Relaxed point defects in Ag2ZnSnS4 (I-4)

Each is one defect in a periodic cell, named by the atoms that it adds and removes. Nearby atoms may have rearranged, and its site needn't be the most stable one. Unless it was free, the lattice is the bulk crystal's, which may come from another functional.

Zn in place of one S atom (Ag12S23Sn6Zn7, charge -2), relaxed in r2SCAN+rVV10:
48
Lattice="2.8972 -8.6915 -5.3898 2.8972 8.6915 -5.3898 8.6915 -2.8972 5.3898" pbc="T T T"
Ag 5.726 0.163 -10.606
Ag 5.792 -2.701 -8.145
Ag 5.764 2.269 -7.34
S 10.381 -1.52 -7.065
S 7.167 -4.359 -6.696
S 4.234 -1.272 -6.66
S 4.614 4.438 -6.684
Zn 7.676 1.132 -6.124
Zn 11.358 -0.091 -5.571
Ag 8.7 -2.598 -5.541
Zn 5.475 0.348 -5.476
Zn 5.846 -5.751 -5.381
Ag 2.937 3.093 -5.399
Ag 2.937 -3.056 -5.197
S 9.48 1.057 -4.75
S 7.318 -7.262 -4.436
S 6.84 -1.382 -4.262
S 10.185 -4.273 -4.16
S 4.55 7.31 -4.145
S 12.793 -1.219 -3.98
S 7.027 4.455 -4.001
S 4.435 -4.641 -3.892
S 4.221 1.458 -3.855
Sn 5.967 -8.547 -2.804
Ag 8.666 -5.888 -2.82
Sn 5.743 -2.944 -2.782
Sn 11.486 2.475 -2.818
Sn 11.52 -2.855 -2.736
Ag 8.545 -0.201 -2.73
Sn 5.709 2.94 -2.668
Ag 2.703 -0.145 -2.545
S 7.408 -4.119 -1.434
S 7.392 1.725 -1.429
S 10.037 -7.385 -1.27
S 4.401 -1.598 -1.303
S 10.124 -1.488 -1.298
S 1.438 1.658 -1.252
S 10.368 4.139 -1.172
Ag 6.115 -0.086 -0.245
Zn 8.855 -2.918 0.026
Zn 2.888 -2.825 -0.017
Zn 8.722 3.061 -0.025
Ag 6.061 -5.229 0.309
S 9.989 -4.397 1.328
S 7.479 -1.51 1.286
S 9.933 1.561 1.351
Ag 6.133 -3.237 2.634
Sn 8.661 0.035 2.726

Zn in place of one S atom (Ag12S23Sn6Zn7, charge -4), loosely relaxed in r2SCAN+rVV10:
48
Lattice="2.8972 -8.6915 -5.3898 2.8972 8.6915 -5.3898 8.6915 -2.8972 5.3898" pbc="T T T"
Ag 5.759 -2.712 -8.022
Ag 6.24 2.626 -7.236
S 10.522 -1.524 -7.082
S 4.194 -1.12 -6.693
S 7.078 -4.425 -6.576
S 4.536 4.408 -6.518
Zn 7.775 1.015 -6.016
Zn 5.399 0.681 -5.712
Ag 8.766 -2.638 -5.619
Zn 11.405 -0.06 -5.577
Zn 5.718 -5.844 -5.266
Zn 5.732 5.879 -5.319
Ag 3.014 -3.049 -5.153
Ag 14.33 -2.712 -5.205
S 7.026 -0.933 -4.908
S 9.706 1.284 -4.748
S 7.278 -7.29 -4.349
S 10.149 -4.313 -4.192
S 4.462 7.321 -4.08
S 12.772 -1.164 -3.965
S 4.182 1.459 -3.877
S 4.345 -4.726 -3.827
S 6.91 4.567 -3.738
Ag 8.575 -0.293 -3.011
Sn 6.016 -2.907 -2.942
Sn 11.462 -2.812 -2.81
Sn 11.582 2.457 -2.827
Sn 5.954 -8.624 -2.71
Ag 8.624 -5.868 -2.74
Sn 5.619 2.908 -2.593
Ag 2.894 -0.255 -2.436
S 7.351 1.629 -1.466
S 9.986 -1.522 -1.372
S 10.12 -7.378 -1.288
S 1.452 1.553 -1.295
S 7.372 -4.328 -1.208
S 4.421 -1.801 -1.237
S 10.364 4.072 -1.15
Ag 5.974 -0.129 -0.282
Zn 8.666 2.995 -0.074
Zn 8.823 -3.052 0.012
Ag 11.473 0.112 -0.034
Ag 5.571 -5.213 0.183
S 7.516 -1.494 1.222
S 10.088 -4.363 1.378
S 9.916 1.576 1.381
Ag 6.28 -3.258 2.587
Sn 8.685 -0.014 2.725

Zn in place of one S atom (Ag12S23Sn6Zn7, charge +1, atomic moments summing to 0.7 μB), relaxed in r2SCAN+rVV10:
48
Lattice="2.8972 -8.6915 -5.3898 2.8972 8.6915 -5.3898 8.6915 -2.8972 5.3898" pbc="T T T"
Ag 5.824 -2.859 -8.148
S 10.209 -1.315 -6.777
S 7.216 -4.436 -6.697
S 4.382 -1.323 -6.689
S 4.335 4.493 -6.662
Zn 6.99 1.671 -6.473
Zn 5.899 -5.853 -5.431
Ag 2.98 -3.017 -5.364
Ag 8.738 -2.837 -5.446
Ag 2.954 8.604 -5.393
Zn 5.503 -0.061 -5.159
S 7.205 -7.283 -4.201
S 4.579 -4.481 -4.058
S 10.276 -4.35 -4.103
S 12.949 -1.468 -4.08
S 7.055 -1.403 -4.136
S 10.296 1.346 -4.13
S 7.025 4.328 -4.143
S 4.335 1.472 -3.977
S 4.562 7.237 -4.044
Ag 2.738 -5.591 -2.862
Ag 8.713 -5.871 -2.796
Ag 8.651 5.747 -2.769
Sn 5.823 -2.92 -2.689
Sn 11.581 -2.906 -2.686
Ag 8.669 -0.036 -2.737
Sn 11.557 2.881 -2.716
Sn 5.792 -8.539 -2.646
Ag 2.791 -0.057 -2.637
Sn 5.774 2.891 -2.633
S 7.349 -4.236 -1.364
S 10.116 -7.395 -1.313
S 4.329 -1.618 -1.332
S 10.102 -1.591 -1.319
S 1.468 1.598 -1.276
S 7.313 1.589 -1.329
S 10.095 4.209 -1.337
Zn 8.732 -8.773 -0.063
Ag 5.894 -0.086 -0.069
Zn 8.74 -2.929 -0.001
Zn 2.868 -2.846 -0.02
Ag 11.501 0.028 -0.001
Zn 8.689 2.918 0.004
Ag 5.974 -5.578 0.222
S 10.024 -4.395 1.271
S 7.428 -1.535 1.301
S 9.977 1.517 1.331
Sn 8.698 -0.014 2.693

Zn in place of one S atom (Ag12S23Sn6Zn7, charge -1, atomic moments summing to 0.7 μB), relaxed in r2SCAN+rVV10:
48
Lattice="2.8972 -8.6915 -5.3898 2.8972 8.6915 -5.3898 8.6915 -2.8972 5.3898" pbc="T T T"
Ag 5.756 0.176 -10.549
Ag 5.787 -2.741 -8.129
Ag 5.865 2.24 -7.315
S 10.407 -1.562 -6.98
S 4.529 4.422 -6.829
S 7.149 -4.393 -6.66
S 4.278 -1.248 -6.638
Zn 7.795 1.212 -6.002
Zn 11.494 -0.132 -5.577
Ag 8.682 -2.646 -5.514
Zn 5.812 -5.794 -5.366
Zn 5.545 0.354 -5.442
Ag 2.954 3.097 -5.408
Ag 2.994 -3.044 -5.241
S 9.743 1.2 -4.68
S 7.261 -7.284 -4.352
S 6.87 -1.351 -4.264
S 10.196 -4.273 -4.135
S 4.538 7.28 -4.118
S 6.926 4.443 -4.036
S 4.418 -4.647 -3.877
S 12.831 -1.235 -3.925
S 4.205 1.447 -3.871
Ag 8.683 -5.901 -2.824
Sn 5.73 -2.922 -2.811
Ag 8.621 -0.143 -2.798
Sn 11.432 2.666 -2.771
Sn 5.973 -8.631 -2.719
Sn 11.535 -2.869 -2.711
Ag 2.672 -0.183 -2.613
Sn 5.672 2.907 -2.639
S 7.4 -4.11 -1.485
S 7.377 1.688 -1.434
S 10.086 -7.389 -1.3
S 4.356 -1.618 -1.322
S 10.131 -1.482 -1.312
S 1.439 1.616 -1.279
S 10.297 4.191 -1.157
Ag 6.01 -0.06 -0.211
Zn 2.795 -2.853 -0.087
Zn 8.81 -2.89 -0.032
Zn 8.674 3.024 -0.006
Ag 5.997 -5.13 0.26
S 9.925 -4.444 1.257
S 7.452 -1.506 1.26
S 9.948 1.557 1.33
Ag 6.067 -3.23 2.567
Sn 8.682 0.015 2.694

Zn in place of one S atom (Ag12S23Sn6Zn7, charge -3, atomic moments summing to 0.7 μB), loosely relaxed in r2SCAN+rVV10:
48
Lattice="2.8972 -8.6915 -5.3898 2.8972 8.6915 -5.3898 8.6915 -2.8972 5.3898" pbc="T T T"
Ag 5.776 -2.691 -8.067
Ag 6.197 2.49 -7.264
S 10.484 -1.552 -7.087
S 4.199 -1.156 -6.684
S 7.087 -4.378 -6.586
S 4.564 4.371 -6.633
Zn 7.762 0.929 -5.986
Ag 8.671 -2.545 -5.608
Zn 11.445 -0.109 -5.603
Zn 5.384 0.599 -5.609
Zn 5.753 -5.831 -5.304
Ag 14.376 -2.681 -5.193
Ag 3.024 -3.067 -5.147
S 9.669 1.155 -4.758
S 6.926 -0.953 -4.619
S 7.288 -7.297 -4.373
S 10.123 -4.241 -4.186
S 4.497 7.297 -4.147
S 12.782 -1.164 -3.948
S 4.144 1.514 -3.869
S 4.362 -4.764 -3.821
S 6.918 4.524 -3.846
Sn 5.97 -2.978 -2.961
Sn 5.969 -8.649 -2.763
Ag 8.649 -5.882 -2.77
Sn 11.471 -2.808 -2.787
Ag 8.561 -0.184 -2.82
Sn 11.516 2.507 -2.815
Sn 5.614 2.941 -2.596
Ag 2.886 -0.263 -2.469
S 7.339 1.704 -1.422
S 10.119 -7.383 -1.293
S 7.378 -4.288 -1.27
S 4.476 -1.793 -1.306
S 10.031 -1.51 -1.327
S 1.471 1.565 -1.31
S 10.363 4.134 -1.13
Ag 6.012 -0.127 -0.289
Zn 8.835 -3.034 0.011
Zn 2.851 -2.839 -0.03
Ag 11.472 0.214 -0.04
Zn 8.66 3.078 -0.043
Ag 5.707 -5.273 0.24
S 7.509 -1.502 1.23
S 10.066 -4.391 1.367
S 9.897 1.617 1.378
Ag 6.232 -3.272 2.569
Sn 8.695 -0.004 2.709

Sn in place of one S atom (Ag12S23Sn7Zn6, charge -1, atomic moments summing to 0.6 μB), loosely relaxed in r2SCAN+rVV10:
48
Lattice="2.8972 -8.6915 -5.3898 2.8972 8.6915 -5.3898 8.6915 -2.8972 5.3898" pbc="T T T"
Ag 5.812 -2.808 -8.08
Sn 8.609 0.089 -8.036
S 10.198 -1.349 -6.79
S 7.227 -4.454 -6.686
S 4.242 -1.387 -6.65
S 4.331 4.466 -6.688
Sn 7 1.74 -6.576
Zn 5.917 -5.859 -5.399
Ag 8.66 -2.771 -5.406
Zn 11.516 -0.067 -5.436
Zn 5.576 0.033 -5.351
Zn 5.8 5.695 -5.355
Ag 2.952 8.594 -5.36
Ag 2.953 2.902 -5.276
S 7.189 -7.345 -4.213
S 4.62 -4.337 -4.21
S 10.254 -4.33 -4.125
S 6.996 -1.365 -4.119
S 12.89 -1.448 -4.133
S 10.263 1.425 -4.128
S 4.558 7.144 -4.114
S 7.102 4.351 -3.991
S 4.316 1.358 -3.839
Ag 2.746 -5.479 -3.055
Ag 8.684 -5.884 -2.843
Ag 8.693 -0.064 -2.787
Sn 5.875 -2.94 -2.692
Sn 11.595 -2.905 -2.7
Sn 11.535 2.861 -2.667
Sn 5.775 2.866 -2.641
Ag 2.784 -0.153 -2.491
S 7.496 -4.157 -1.378
S 10.047 -7.433 -1.336
S 4.347 -1.733 -1.275
S 10.182 -1.513 -1.32
S 7.326 1.564 -1.328
S 10.089 4.191 -1.285
S 1.446 1.608 -1.231
Ag 5.889 -0.121 -0.099
Ag 11.477 -5.906 0.037
Ag 6.005 -5.559 0.012
Zn 8.83 -2.855 -0.004
Zn 8.66 2.901 0.017
S 7.472 -1.512 1.292
S 9.987 1.516 1.344
S 9.989 -4.357 1.352
Ag 5.874 -2.901 2.658
Sn 8.709 -0.002 2.718

Sn in place of one Ag atom (Ag11S24Sn7Zn6, charge +2, atomic moments summing to 0.7 μB), relaxed in r2SCAN+rVV10:
48
Lattice="2.8972 -8.6915 -5.3898 2.8972 8.6915 -5.3898 8.6915 -2.8972 5.3898" pbc="T T T"
Ag 5.795 -2.924 -8.109
Sn 5.801 2.9 -8.052
S 7.209 -4.482 -6.698
S 4.399 -1.33 -6.7
S 10.196 -1.327 -6.679
S 7.249 1.228 -6.661
S 4.324 4.539 -6.665
Zn 5.843 -5.858 -5.457
Ag 8.696 -2.913 -5.413
Ag 2.911 8.658 -5.396
Zn 5.716 -0.041 -5.307
S 7.128 -7.198 -4.079
S 4.528 -4.364 -4.112
S 10.293 -4.377 -4.118
S 7.105 -1.435 -4.103
S 12.877 -1.441 -4.088
S 10.269 1.401 -4.084
S 4.474 1.452 -4.098
S 7.11 4.352 -4.093
S 4.487 7.199 -4.079
Sn 5.879 -8.749 -2.748
Ag 8.722 -5.777 -2.716
Ag 2.881 0.047 -2.718
Ag 8.658 0.003 -2.713
Sn 5.8 2.893 -2.674
Sn 11.537 -2.966 -2.635
Sn 5.841 -2.846 -2.626
S 10.128 -7.372 -1.307
S 7.293 -4.216 -1.301
S 4.282 -1.571 -1.325
S 10.085 -1.588 -1.322
S 1.454 1.582 -1.291
S 7.276 1.578 -1.303
S 10.092 4.212 -1.29
Zn 8.676 -8.628 -0.05
Ag 5.811 -5.793 -0.016
Ag 11.582 -5.781 -0.002
Zn 8.686 -2.882 0.012
Ag 5.795 -0.011 -0.016
Ag 11.542 -0.023 -0.019
Zn 8.694 2.866 0.001
Zn 2.957 -2.869 0.053
S 10.01 -4.299 1.298
S 7.373 -1.484 1.303
S 10.005 1.474 1.302
Sn 8.621 -5.725 2.635
Ag 5.795 -2.91 2.665
Sn 8.69 -0.005 2.68
